Relaxed point defects in Ca2BiSbCs2 (P4mm)

Each is one defect in a periodic cell, named by the atoms that it adds and removes. Nearby atoms may have rearranged, and its site needn't be the most stable one. Unless it was free, the lattice is the bulk crystal's, which may come from another functional.

Bi in place of one Cs atom (Bi9Ca16Cs15Sb8, charge -3, atomic moments summing to 0.6 μB), relaxed in r2SCAN+rVV10:
48
Lattice="0 10.8845 -8.8103 10.8845 0 -8.8103 -10.8845 0 -8.8103" pbc="T T T"
Bi -0.008 10.875 -25.004
Cs -0.012 5.434 -20.817
Cs -5.43 10.873 -20.831
Cs 5.417 10.879 -20.83
Bi -0.014 10.878 -20.363
Sb -2.903 7.916 -19.169
Sb 2.85 7.949 -19.197
Ca -2.471 10.858 -18.089
Ca -0.023 8.316 -17.906
Ca -0.006 2.736 -17.705
Ca -8.128 10.88 -17.693
Ca 8.113 10.872 -17.693
Ca -2.76 5.353 -17.506
Ca 2.74 5.365 -17.519
Ca -5.481 8.128 -17.528
Ca 5.455 8.128 -17.545
Bi -5.391 10.881 -15.963
Bi 5.374 10.871 -15.965
Bi -0.005 5.453 -15.929
Bi -5.45 5.435 -15.775
Bi 5.434 5.434 -15.781
Bi -0.009 10.876 -15.82
Cs -2.674 8.233 -14.48
Cs 2.661 8.227 -14.478
Cs -2.375 2.325 -14.125
Cs 2.354 2.328 -14.095
Cs -8.526 8.544 -14.126
Cs 8.508 8.536 -14.1
Cs -5.45 5.433 -11.994
Cs -0.002 5.433 -12.006
Cs 5.435 5.433 -11.967
Cs -0.006 10.876 -11.927
Sb -8.145 2.723 -10.495
Sb 8.136 2.714 -10.494
Sb -2.756 8.146 -10.497
Sb 2.734 8.154 -10.492
Sb -2.869 2.919 -10.385
Sb 2.888 2.95 -10.356
Ca 2.45 0.009 -9.282
Ca 0.005 2.553 -9.095
Ca -0.011 8.131 -8.896
Ca -5.473 2.739 -8.733
Ca 5.466 2.74 -8.716
Ca -2.758 5.504 -8.709
Ca 2.745 5.514 -8.696
Bi -0.011 5.415 -7.12
Cs -2.678 2.643 -5.666
Cs 2.656 2.636 -5.673

Bi in place of one Ca atom (Bi9Ca15Cs16Sb8, charge -3), relaxed in r2SCAN+rVV10:
48
Lattice="0 10.8845 -8.8103 10.8845 0 -8.8103 -10.8845 0 -8.8103" pbc="T T T"
Cs 0.005 5.493 -20.795
Cs -5.747 10.824 -20.776
Sb -2.744 8.193 -19.187
Sb 2.718 8.217 -19.216
Bi -8.156 9.904 -17.974
Ca 2.716 5.458 -17.677
Ca 0.168 2.51 -17.622
Ca -2.721 5.45 -17.609
Ca -0.01 8.174 -17.606
Ca 5.448 8.176 -17.611
Ca -5.551 8.335 -17.586
Bi 0.007 5.383 -15.963
Bi 5.427 5.387 -15.971
Bi -5.451 5.507 -15.902
Bi -0.318 0.077 -15.547
Cs 2.715 8.116 -14.702
Cs 2.711 2.512 -14.412
Cs -2.816 2.77 -14.294
Cs -2.675 8.19 -14.301
Cs 8.088 8.194 -14.296
Cs -8.154 8.433 -14.313
Cs 5.519 5.313 -12.068
Cs -0.096 5.357 -12.062
Cs -5.439 5.468 -11.979
Cs 0.275 10.831 -11.947
Cs -0.09 0.029 -11.828
Cs 5.534 0.024 -11.833
Sb 2.74 7.636 -11.076
Sb -8.174 2.987 -10.656
Sb -2.774 2.717 -10.369
Sb 2.716 2.739 -10.433
Sb 8.211 2.716 -10.378
Sb -2.694 8.197 -10.37
Ca 2.714 0.039 -8.827
Ca -5.621 2.506 -8.815
Ca -0.004 2.766 -8.803
Ca 5.439 2.768 -8.802
Ca -2.722 5.454 -8.793
Ca 2.72 5.528 -8.842
Ca -2.724 0.023 -8.716
Ca 8.156 0.027 -8.712
Ca 0.109 8.349 -8.744
Bi 0.041 0.035 -7.084
Bi 5.388 0.04 -7.092
Bi 0.01 5.505 -7.096
Bi -5.142 0.077 -6.745
Cs 2.713 2.822 -5.64
Cs -2.634 2.777 -5.496

Bi in place of one Ca atom (Bi9Ca15Cs16Sb8, charge -5), relaxed in r2SCAN+rVV10:
48
Lattice="0 10.8845 -8.8103 10.8845 0 -8.8103 -10.8845 0 -8.8103" pbc="T T T"
Bi -0.48 10.883 -24.151
Cs -5.838 10.874 -20.873
Cs -0.073 5.478 -20.849
Cs -0.146 10.868 -20.513
Cs 5.588 10.872 -20.517
Sb -2.834 8.179 -19.155
Sb 2.72 8.211 -19.214
Ca 2.714 5.426 -17.75
Ca 0.461 2.27 -17.624
Ca -2.722 5.428 -17.621
Ca -0.035 8.129 -17.625
Ca 5.473 8.131 -17.625
Ca -5.902 8.589 -17.629
Bi -8.164 10.873 -17.598
Ca 2.719 10.875 -17.616
Ca -2.773 10.867 -17.496
Ca 8.21 10.88 -17.49
Bi 0.033 5.318 -15.993
Bi 5.398 5.32 -16.002
Bi -5.478 5.544 -15.995
Bi 0.035 10.873 -15.935
Bi 5.403 10.876 -15.935
Bi -4.965 10.863 -15.341
Cs 2.717 8.023 -14.648
Cs 2.712 2.383 -14.289
Cs -2.786 2.78 -14.308
Cs -2.662 8.079 -14.312
Cs 8.114 8.083 -14.316
Cs -8.157 8.463 -14.291
Cs 0.327 10.881 -12.055
Cs -0.077 5.398 -12.033
Cs 5.51 5.386 -12.038
Cs -5.37 5.461 -12.029
Sb -8.17 3.215 -11.006
Sb 2.72 7.649 -11.007
Sb 2.72 2.656 -10.403
Sb -2.837 2.675 -10.337
Sb 8.276 2.677 -10.348
Sb -2.609 8.189 -10.337
Ca 2.725 5.439 -8.94
Ca -5.906 2.266 -8.813
Ca -0.035 2.73 -8.817
Ca 5.476 2.735 -8.817
Ca -2.725 5.432 -8.81
Ca 0.46 8.595 -8.815
Bi 0.038 5.541 -7.194
Cs 2.717 2.844 -5.837
Cs -2.684 2.787 -5.513

Bi in place of one Ca atom (Bi9Ca15Cs16Sb8, charge -2, atomic moments summing to 0.6 μB), relaxed in r2SCAN+rVV10:
48
Lattice="0 10.8845 -8.8103 10.8845 0 -8.8103 -10.8845 0 -8.8103" pbc="T T T"
Cs -0.012 5.496 -20.808
Cs -5.777 10.876 -20.729
Sb -2.763 8.178 -19.204
Sb 2.718 8.247 -19.182
Ca 0.181 2.578 -17.662
Ca 2.718 5.487 -17.673
Ca -2.713 5.435 -17.621
Ca -5.548 8.233 -17.596
Ca -0.024 8.177 -17.606
Ca 5.46 8.178 -17.607
Bi -8.155 10.028 -17.636
Bi 0.007 5.394 -15.947
Bi 5.428 5.399 -15.946
Bi -5.443 5.471 -15.911
Bi -0.164 0.037 -15.681
Cs 2.716 8.122 -14.621
Cs 2.713 2.58 -14.407
Cs -2.765 2.738 -14.333
Cs -2.687 8.186 -14.323
Cs 8.117 8.187 -14.321
Cs -8.162 8.265 -14.243
Cs -0.055 5.392 -12.045
Cs 5.472 5.378 -12.039
Cs -5.421 5.481 -11.998
Cs -0.067 0.019 -11.891
Cs 5.511 0.015 -11.894
Cs 0.32 10.883 -11.913
Sb 2.703 7.791 -10.899
Sb -8.165 3.043 -10.689
Sb -2.777 2.714 -10.408
Sb 2.717 2.728 -10.435
Sb 8.217 2.71 -10.41
Sb -2.684 8.182 -10.389
Ca -5.627 2.582 -8.852
Ca -2.746 0.016 -8.768
Ca 2.715 0.047 -8.782
Ca 8.182 0.015 -8.76
Ca -0.021 2.74 -8.818
Ca 5.457 2.74 -8.816
Ca -2.735 5.438 -8.806
Ca 2.718 5.471 -8.82
Ca 0.103 8.239 -8.78
Bi -0.002 0.027 -7.074
Bi 5.431 0.028 -7.073
Bi -0.001 5.471 -7.102
Bi -5.288 0.039 -6.88
Cs 2.715 2.806 -5.646
Cs -2.685 2.752 -5.526

Bi in place of one Ca atom (Bi9Ca15Cs16Sb8, charge -4, atomic moments summing to 0.4 μB), loosely relaxed in r2SCAN+rVV10:
48
Lattice="0 10.8845 -8.8103 10.8845 0 -8.8103 -10.8845 0 -8.8103" pbc="T T T"
Cs -5.794 10.872 -20.859
Cs -0.094 5.45 -20.84
Cs -0.136 10.872 -20.577
Cs 5.545 10.876 -20.524
Sb -2.832 8.169 -19.174
Sb 2.699 8.225 -19.212
Ca 2.7 5.455 -17.751
Ca -5.805 8.427 -17.68
Ca 0.46 2.307 -17.602
Ca -2.717 5.41 -17.625
Ca -0.053 8.129 -17.622
Ca 5.467 8.147 -17.637
Ca 2.693 10.875 -17.586
Ca -2.825 10.867 -17.532
Ca 8.206 10.878 -17.511
Bi -7.813 10.872 -17.394
Bi 0.031 5.32 -15.987
Bi 5.399 5.351 -16.006
Bi -5.482 5.514 -15.998
Bi -0.029 10.871 -15.92
Bi 5.402 10.878 -15.933
Bi -0.404 0 -15.426
Bi -5.125 10.859 -15.396
Cs 2.712 8.039 -14.631
Cs 2.712 2.487 -14.286
Cs -2.776 2.755 -14.327
Cs -2.705 8.092 -14.328
Cs 8.128 8.108 -14.337
Cs -8.162 8.367 -14.278
Cs -0.095 5.412 -12.028
Cs 5.483 5.385 -12.048
Cs -5.402 5.473 -12.044
Cs 0.301 10.868 -12.016
Sb -8.181 3.174 -10.946
Sb 2.701 7.685 -10.946
Sb 2.698 2.641 -10.403
Sb -2.836 2.687 -10.352
Sb 8.277 2.672 -10.36
Sb -2.606 8.197 -10.351
Ca -5.804 2.43 -8.867
Ca 2.706 5.407 -8.937
Ca -0.054 2.731 -8.81
Ca 5.468 2.721 -8.828
Ca -2.715 5.453 -8.816
Ca 0.468 8.566 -8.787
Bi 0.035 5.541 -7.181
Cs 2.708 2.826 -5.819
Cs -2.723 2.769 -5.53

Cs in place of one Sb atom (Bi8Ca16Cs17Sb7, charge +2), relaxed in r2SCAN+rVV10:
48
Lattice="0 10.8845 -8.8103 10.8845 0 -8.8103 -10.8845 0 -8.8103" pbc="T T T"
Cs 0.041 5.362 -20.754
Cs -0.037 10.104 -20.809
Cs 5.637 10.743 -20.797
Cs -5.455 10.841 -20.764
Sb -2.68 8.065 -19.153
Sb 2.751 8.116 -19.173
Ca -2.634 10.863 -17.66
Ca 0.036 2.719 -17.562
Ca -5.407 8.16 -17.59
Ca 5.478 8.168 -17.58
Ca 2.708 10.838 -17.594
Ca -2.693 5.386 -17.516
Ca 2.78 5.415 -17.54
Ca 0.037 8.087 -17.476
Bi -5.495 5.417 -15.916
Bi 5.565 5.441 -15.917
Bi 0.041 10.877 -15.872
Bi 0.048 0.062 -15.758
Bi 0.05 5.382 -15.768
Cs 3.392 2.723 -14.453
Cs -3.219 2.72 -14.361
Cs -2.767 8.188 -14.369
Cs 8.116 8.133 -14.343
Cs -8.042 8.151 -14.315
Cs 2.838 8.184 -14.317
Cs 0.181 2.718 -12.941
Cs -5.442 5.5 -11.957
Cs 5.618 5.577 -11.975
Cs -0.054 6.229 -12
Sb -2.597 2.728 -10.478
Sb -8.113 2.722 -10.36
Sb 8.155 2.718 -10.379
Sb 2.745 8.21 -10.362
Sb -2.683 8.261 -10.341
Ca -5.32 2.725 -8.887
Ca 5.401 2.721 -8.843
Ca -2.635 5.472 -8.834
Ca 2.706 5.491 -8.781
Ca -8.109 0.03 -8.73
Ca 8.191 0.051 -8.696
Ca 0.019 2.725 -8.703
Ca 0.032 8.242 -8.658
Bi -5.318 0.004 -7.117
Bi 5.386 0.029 -7.095
Bi 0.045 5.453 -7.045
Cs -2.655 2.724 -5.495
Cs 2.718 2.725 -5.447
Cs 0.035 0.075 -3.141

Cs in place of one Sb atom (Bi8Ca16Cs17Sb7, charge +4), relaxed in r2SCAN+rVV10:
48
Lattice="0 10.8845 -8.8103 10.8845 0 -8.8103 -10.8845 0 -8.8103" pbc="T T T"
Cs -0.115 10.054 -20.861
Cs 0.052 5.355 -20.772
Cs 5.709 10.705 -20.824
Cs -5.477 10.844 -20.784
Sb -2.683 8.045 -19.176
Sb 2.741 8.133 -19.2
Ca -2.659 10.83 -17.707
Ca 0.043 2.723 -17.576
Ca 2.783 5.432 -17.559
Ca -5.388 8.177 -17.619
Ca 5.492 8.155 -17.619
Ca -2.661 5.399 -17.524
Ca 0.008 8.052 -17.496
Ca 2.694 10.606 -17.401
Bi -5.492 5.41 -15.91
Bi 5.578 5.448 -15.946
Bi 0.016 10.867 -15.86
Bi 0.058 0.066 -15.773
Bi 0.057 5.374 -15.763
Cs 3.366 2.73 -14.643
Cs 8.107 8.144 -14.398
Cs -2.776 8.184 -14.373
Cs -3.186 2.732 -14.318
Cs 2.854 8.066 -14.271
Cs -8.01 8.272 -14.274
Cs 0.242 2.707 -12.955
Cs -5.482 5.486 -11.972
Cs 5.711 5.627 -12.019
Cs -0.116 6.234 -12.029
Sb -2.567 2.726 -10.516
Sb 8.159 2.722 -10.395
Sb 2.741 8.197 -10.389
Sb -2.684 8.283 -10.361
Sb -8.101 2.724 -10.33
Ca -5.289 2.724 -8.918
Ca -2.66 5.499 -8.893
Ca -8.099 0.016 -8.753
Ca 8.224 0.049 -8.714
Ca 5.617 2.727 -8.689
Ca 0.012 8.277 -8.693
Ca 2.705 5.725 -8.591
Ca -0.239 2.718 -8.508
Bi -5.306 0.003 -7.134
Bi 5.386 0.042 -7.099
Bi 0.024 5.459 -7.049
Cs -2.756 2.718 -5.451
Cs 2.708 2.724 -5.365
Cs 0.055 0.088 -3.151

Cs in place of one Sb atom (Bi8Ca16Cs17Sb7, charge -2), relaxed in r2SCAN+rVV10:
48
Lattice="0 10.8845 -8.8103 10.8845 0 -8.8103 -10.8845 0 -8.8103" pbc="T T T"
Cs -0.017 10.073 -20.953
Cs 5.552 10.721 -20.851
Cs -5.369 10.866 -20.748
Cs 0.049 5.363 -20.578
Sb -2.657 8.056 -19.136
Sb 2.736 8.116 -19.144
Ca 2.8 5.443 -17.564
Ca -5.412 8.116 -17.598
Ca 5.477 8.219 -17.611
Ca -8.074 10.881 -17.591
Ca -2.533 10.852 -17.625
Ca 0.06 2.705 -17.539
Ca -2.724 5.367 -17.51
Ca 0.056 8.122 -17.425
Bi 5.609 5.444 -16.008
Bi -5.296 10.874 -15.974
Bi -5.526 5.358 -15.933
Bi 0.087 0.024 -15.809
Bi 0.063 5.356 -15.806
Bi -0.026 10.733 -15.555
Cs 3.16 2.691 -14.743
Cs -2.811 2.727 -14.373
Cs -8.036 8.112 -14.369
Cs 2.916 8.239 -14.373
Cs 8.066 8.081 -14.321
Cs -2.864 8.186 -14.348
Cs 0.034 6.576 -12.27
Cs 0.61 2.899 -12.211
Cs 5.532 5.574 -12.024
Cs -5.363 5.521 -11.938
Sb -2.602 2.661 -10.448
Sb 2.795 8.224 -10.363
Sb -8.081 2.732 -10.342
Sb 8.215 2.708 -10.318
Sb -2.656 8.251 -10.33
Ca 5.262 2.703 -9.03
Ca 2.562 0.137 -8.856
Ca -5.27 2.714 -8.917
Ca 2.524 5.288 -8.9
Ca -2.455 5.427 -8.873
Ca 8.174 0.04 -8.669
Ca 0.076 8.109 -8.639
Ca -0.005 2.728 -8.45
Bi 5.391 0.054 -7.097
Bi -0.01 5.526 -6.728
Cs -2.822 2.724 -5.387
Cs 2.799 2.72 -5.423
Cs 0.019 0.117 -2.957

Cs in place of one Sb atom (Bi8Ca16Cs17Sb7, charge +3, atomic moments summing to 0.2 μB), relaxed in r2SCAN+rVV10:
48
Lattice="0 10.8845 -8.8103 10.8845 0 -8.8103 -10.8845 0 -8.8103" pbc="T T T"
Cs 0.043 5.358 -20.761
Cs -0.095 10.068 -20.837
Cs 5.673 10.731 -20.806
Cs -5.464 10.829 -20.774
Sb -2.682 8.052 -19.163
Sb 2.743 8.134 -19.187
Ca -2.645 10.849 -17.68
Ca 0.038 2.722 -17.57
Ca 2.779 5.426 -17.558
Ca -5.399 8.163 -17.601
Ca 5.484 8.168 -17.597
Ca -2.678 5.392 -17.513
Ca 0.024 8.071 -17.483
Ca 2.703 10.737 -17.503
Bi -5.493 5.414 -15.904
Bi 5.569 5.444 -15.939
Bi 0.03 10.872 -15.863
Bi 0.057 0.068 -15.764
Bi 0.057 5.375 -15.762
Cs 3.374 2.728 -14.577
Cs 8.112 8.129 -14.372
Cs -2.771 8.194 -14.372
Cs -3.188 2.724 -14.335
Cs 2.845 8.118 -14.297
Cs -8.03 8.218 -14.299
Cs 0.226 2.714 -12.935
Cs -5.462 5.505 -11.964
Cs 5.668 5.596 -11.995
Cs -0.1 6.237 -12.018
Sb -2.573 2.726 -10.496
Sb 8.149 2.72 -10.383
Sb 2.742 8.194 -10.375
Sb -2.683 8.275 -10.351
Sb -8.107 2.724 -10.349
Ca -5.303 2.724 -8.912
Ca -2.645 5.484 -8.862
Ca 5.499 2.724 -8.761
Ca -8.105 0.021 -8.75
Ca 8.206 0.051 -8.698
Ca 2.707 5.592 -8.692
Ca 0.024 8.258 -8.672
Ca -0.095 2.722 -8.609
Bi -5.315 0.004 -7.129
Bi 5.388 0.035 -7.089
Bi 0.036 5.456 -7.045
Cs -2.706 2.723 -5.479
Cs 2.719 2.725 -5.397
Cs 0.041 0.082 -3.144

Cs in place of one Sb atom (Bi8Ca16Cs17Sb7, charge +1, atomic moments summing to 0.2 μB), loosely relaxed in r2SCAN+rVV10:
48
Lattice="0 10.8845 -8.8103 10.8845 0 -8.8103 -10.8845 0 -8.8103" pbc="T T T"
Cs -0.009 10.073 -20.832
Cs 5.639 10.707 -20.809
Cs -5.447 10.846 -20.757
Cs 0.034 5.355 -20.698
Sb 2.756 8.049 -19.156
Sb -2.691 8.068 -19.141
Ca -2.617 10.877 -17.667
Ca 2.723 10.854 -17.689
Ca 0.027 2.713 -17.555
Ca -5.424 8.16 -17.587
Ca 5.48 8.153 -17.567
Ca -2.717 5.382 -17.518
Ca 2.782 5.384 -17.508
Ca 0.041 8.085 -17.477
Bi -5.528 5.404 -15.948
Bi 5.582 5.429 -15.905
Bi 0.04 0.072 -15.754
Bi 0.033 5.371 -15.783
Cs -3.155 2.715 -14.379
Cs 3.392 2.704 -14.389
Cs -2.777 8.199 -14.386
Cs -8.047 8.139 -14.311
Cs 8.118 8.113 -14.322
Cs 2.841 8.199 -14.33
Cs 0.244 2.77 -12.788
Cs -0.032 6.329 -12.09
Cs -5.437 5.484 -11.963
Cs 5.558 5.56 -11.955
Sb -2.623 2.723 -10.464
Sb -8.118 2.718 -10.362
Sb 8.14 2.705 -10.366
Sb 2.743 8.271 -10.358
Sb -2.685 8.253 -10.328
Ca -5.33 2.725 -8.874
Ca 5.334 2.687 -8.87
Ca 2.618 5.463 -8.879
Ca 0.117 2.805 -8.792
Ca -2.596 5.461 -8.831
Ca 8.178 0.039 -8.686
Ca -8.113 0.05 -8.707
Ca 0.033 8.24 -8.645
Bi -5.306 0.004 -7.121
Bi 0.061 0.016 -7.095
Bi 5.384 0.008 -7.081
Bi 0.027 5.485 -6.96
Cs -2.625 2.727 -5.504
Cs 2.716 2.731 -5.48
Cs 0.035 0.083 -3.143

Cs in place of one Sb atom (Bi8Ca16Cs17Sb7, charge -1, atomic moments summing to 0.2 μB), loosely relaxed in r2SCAN+rVV10:
48
Lattice="0 10.8845 -8.8103 10.8845 0 -8.8103 -10.8845 0 -8.8103" pbc="T T T"
Cs -0.249 10.583 -20.894
Cs 5.619 10.707 -20.855
Cs 0 5.444 -20.673
Cs -5.416 10.858 -20.706
Sb -2.707 8.14 -19.158
Sb 2.721 8.207 -19.21
Ca -0.054 2.709 -17.69
Ca 2.739 5.483 -17.677
Ca -8.159 10.798 -17.706
Ca -5.448 8.093 -17.569
Ca 5.44 8.201 -17.565
Ca -2.759 5.419 -17.537
Ca 0.023 8.187 -17.543
Bi 0.018 0.004 -15.942
Bi 0.031 5.409 -15.914
Bi 5.449 5.425 -15.932
Bi 0 10.87 -15.758
Bi -5.409 5.468 -15.71
Bi 5.472 10.85 -15.731
Cs 2.758 2.673 -15.151
Cs -2.731 8.188 -14.374
Cs -2.683 2.711 -14.316
Cs 2.745 8.127 -14.314
Cs -8.156 8.222 -14.296
Cs 8.14 8.164 -14.313
Cs -0.271 5.717 -12.059
Cs 5.707 5.657 -12.057
Cs -5.417 5.471 -11.905
Cs -0.03 10.859 -11.918
Cs 2.561 2.963 -11.673
Sb -8.148 2.704 -10.39
Sb -2.612 2.725 -10.418
Sb 8.09 2.719 -10.399
Sb 2.714 8.057 -10.414
Sb -2.724 8.173 -10.387
Ca -5.354 2.722 -8.897
Ca -2.656 0.002 -8.766
Ca 8.121 0.005 -8.751
Ca -2.67 5.447 -8.75
Ca 2.738 0.082 -8.749
Ca 5.34 2.72 -8.704
Ca 0.001 8.117 -8.745
Ca 0.069 2.769 -8.64
Ca 2.698 5.376 -8.624
Bi -5.436 0.001 -7.154
Bi -0.059 5.506 -6.852
Cs -2.768 2.723 -5.487
Cs 2.738 2.705 -5.39

Cs in place of one Bi atom (Bi7Ca16Cs17Sb8, charge +2), loosely relaxed in r2SCAN+rVV10:
48
Lattice="0 10.8845 -8.8103 10.8845 0 -8.8103 -10.8845 0 -8.8103" pbc="T T T"
Cs -2.359 10.403 -22.567
Cs 0.322 5.408 -20.806
Sb -2.66 8.256 -19.32
Sb 2.849 8.2 -19.205
Ca -2.686 5.525 -17.759
Ca -0.019 2.744 -17.706
Ca -5.424 8.223 -17.73
Ca 0.067 8.184 -17.67
Ca 2.76 5.447 -17.646
Ca 5.559 8.17 -17.544
Bi 0.022 5.443 -15.979
Bi 5.46 5.351 -15.996
Bi -5.401 5.545 -15.989
Cs 2.814 2.802 -14.416
Cs -2.814 3.258 -14.376
Cs -8.009 8.102 -14.371
Cs -2.689 8.221 -14.428
Cs 2.736 8.164 -14.413
Cs 8.131 6.675 -13.906
Cs 5.446 -0.001 -12.061
Cs 0.069 5.488 -12.057
Cs -5.742 0.044 -12
Cs 5.147 5.385 -11.981
Cs -5.452 5.525 -12.006
Cs 0.557 0.093 -11.787
Sb -2.656 2.674 -10.582
Sb 8.197 2.808 -10.575
Sb -8.18 2.707 -10.454
Sb -2.691 8.178 -10.502
Sb 2.67 8.213 -10.456
Sb 2.799 2.755 -10.413
Ca 8.178 0.062 -9.05
Ca -2.687 0.03 -8.87
Ca -5.404 2.692 -8.927
Ca -2.686 5.407 -8.947
Ca -8.216 0.018 -8.831
Ca 0.04 2.75 -8.847
Ca 5.523 2.797 -8.842
Ca 2.745 5.493 -8.827
Ca -0.035 8.195 -8.849
Ca 2.851 0.034 -8.737
Bi -5.473 0.015 -7.166
Bi 0.058 0.021 -7.178
Bi 5.595 0.08 -7.106
Bi 0.04 5.472 -7.149
Cs -2.707 2.542 -5.627
Cs 2.776 2.78 -5.605
Cs 0.05 0.013 -3.315

Cs in place of one Bi atom (Bi7Ca16Cs17Sb8, charge +4), relaxed in r2SCAN+rVV10:
48
Lattice="0 10.8845 -8.8103 10.8845 0 -8.8103 -10.8845 0 -8.8103" pbc="T T T"
Cs -1.356 10.502 -23.873
Cs 0.104 5.633 -20.835
Sb -2.631 8.231 -19.207
Sb 2.777 8.198 -19.162
Ca -0.01 2.99 -17.95
Ca -7.904 10.873 -17.902
Ca 2.743 5.446 -17.619
Ca -2.714 5.525 -17.629
Ca -5.372 8.17 -17.65
Ca 0.06 8.139 -17.533
Ca 5.477 8.097 -17.545
Bi 0.007 5.325 -15.885
Bi 5.409 5.348 -15.915
Bi -5.413 5.52 -15.88
Bi 5.746 10.879 -15.885
Cs 2.739 8.125 -14.355
Cs -2.684 8.222 -14.362
Cs 2.882 2.877 -14.336
Cs -7.957 7.997 -14.302
Cs -2.96 3.197 -14.189
Cs 7.776 7.406 -14.03
Cs 5.07 0.01 -12.152
Cs 0.074 5.223 -12.062
Cs -5.27 0.01 -12.04
Cs 5.293 5.306 -11.895
Cs -5.48 5.511 -11.94
Cs 0.186 0.057 -11.575
Sb -8.164 2.701 -10.468
Sb 8.159 2.826 -10.53
Sb -2.719 8.101 -10.509
Sb 2.764 8.157 -10.488
Sb -2.637 2.707 -10.406
Sb 2.771 2.719 -10.318
Ca 7.673 0.023 -9.573
Ca 0.018 7.851 -9.232
Ca -5.391 2.709 -8.857
Ca -2.734 5.396 -8.801
Ca -2.701 0.025 -8.745
Ca 2.864 0.007 -8.661
Ca 0.043 2.795 -8.696
Ca 5.483 2.796 -8.714
Ca 2.771 5.452 -8.743
Bi -5.51 -0.001 -7.11
Bi 0.067 0.019 -7.128
Bi -0.007 5.633 -7.047
Cs -2.718 2.661 -5.563
Cs 2.753 2.758 -5.522
Cs 0.095 0.014 -3.372

Cs in place of one Bi atom (Bi7Ca16Cs17Sb8, charge -2), relaxed in r2SCAN+rVV10:
48
Lattice="0 10.8845 -8.8103 10.8845 0 -8.8103 -10.8845 0 -8.8103" pbc="T T T"
Cs -0.074 5.586 -20.93
Cs -5.293 10.813 -20.93
Cs 5.409 10.846 -20.798
Cs -0.151 10.745 -20.39
Sb 2.651 8.086 -19.186
Sb -2.773 8.116 -19.062
Ca -0.073 2.695 -18.055
Ca -8.187 10.797 -18.06
Ca 2.707 5.356 -17.656
Ca 5.475 8.204 -17.704
Ca -2.761 5.312 -17.576
Ca -5.583 8.125 -17.576
Ca 2.653 10.814 -17.605
Ca -0.049 8.005 -17.485
Ca -2.883 10.834 -17.477
Bi 5.492 5.497 -16.039
Bi 0.024 5.156 -15.882
Bi -5.524 5.361 -15.939
Bi -0.087 10.797 -15.92
Cs 0.932 0.887 -14.899
Cs 2.763 8.153 -14.486
Cs 8.119 8.122 -14.362
Cs -2.867 2.762 -14.278
Cs -8.114 7.991 -14.266
Cs -2.816 8.067 -14.347
Cs 3.351 3.336 -13.929
Cs -0.081 10.793 -12.157
Cs 5.685 5.691 -12.073
Cs -5.455 5.418 -11.997
Cs -0.04 5.404 -11.99
Sb -8.126 2.754 -10.655
Sb 8.025 2.757 -10.663
Sb 2.753 8.015 -10.68
Sb -2.676 8.205 -10.478
Sb -2.803 2.648 -10.373
Sb 2.607 2.606 -10.415
Ca 5.395 2.674 -8.939
Ca 2.673 5.392 -8.937
Ca -2.682 5.474 -8.889
Ca 8.322 0.075 -8.757
Ca -0.072 2.649 -8.798
Ca -5.531 2.704 -8.836
Ca 0.087 8.315 -8.75
Bi 5.406 0.005 -7.176
Bi 0.003 5.395 -7.171
Bi -5.728 0.018 -7.066
Cs 2.688 2.686 -5.679
Cs -2.73 2.763 -5.665

Cs in place of one Bi atom (Bi7Ca16Cs17Sb8, charge +3, atomic moments summing to 0.2 μB), relaxed in r2SCAN+rVV10:
48
Lattice="0 10.8845 -8.8103 10.8845 0 -8.8103 -10.8845 0 -8.8103" pbc="T T T"
Cs -2.51 10.87 -22.081
Cs 0.119 5.492 -20.872
Cs -5.994 10.877 -20.866
Cs 5.485 10.873 -20.867
Cs 0.762 10.874 -20.699
Sb -2.662 8.207 -19.37
Sb 2.852 8.163 -19.214
Ca -0.009 2.845 -17.755
Ca -2.696 5.507 -17.754
Ca 8.115 10.874 -17.796
Ca 2.767 5.43 -17.657
Ca -5.408 8.202 -17.745
Ca 0.065 8.175 -17.687
Ca -8.127 10.877 -17.673
Ca -2.683 10.881 -17.667
Ca 5.525 8.124 -17.577
Ca 2.869 10.876 -17.499
Bi 5.477 5.328 -15.992
Bi 0.026 5.445 -15.969
Bi -5.41 5.54 -15.999
Bi -5.471 10.873 -15.956
Bi 0.057 10.875 -15.98
Bi 5.629 10.878 -15.838
Cs 2.915 2.861 -14.373
Cs -2.834 3.43 -14.368
Cs 8.051 7.434 -14.367
Cs -7.957 8.002 -14.376
Cs 2.709 8.069 -14.401
Cs -2.684 8.219 -14.401
Cs 0.106 5.383 -12.063
Cs -0.008 10.876 -12.147
Cs 5.409 5.37 -12.001
Cs -5.474 5.487 -12
Sb -2.667 2.672 -10.56
Sb 8.204 2.712 -10.481
Sb -2.684 8.152 -10.474
Sb 2.668 8.187 -10.452
Sb -8.211 2.682 -10.446
Sb 2.849 2.703 -10.406
Ca -5.405 2.663 -8.925
Ca 0.062 2.69 -8.88
Ca -2.695 5.363 -8.934
Ca 2.766 5.438 -8.854
Ca -0.012 8.026 -8.94
Ca 5.524 2.744 -8.774
Bi 0.03 5.421 -7.16
Cs -2.68 2.649 -5.593
Cs 2.715 2.802 -5.592
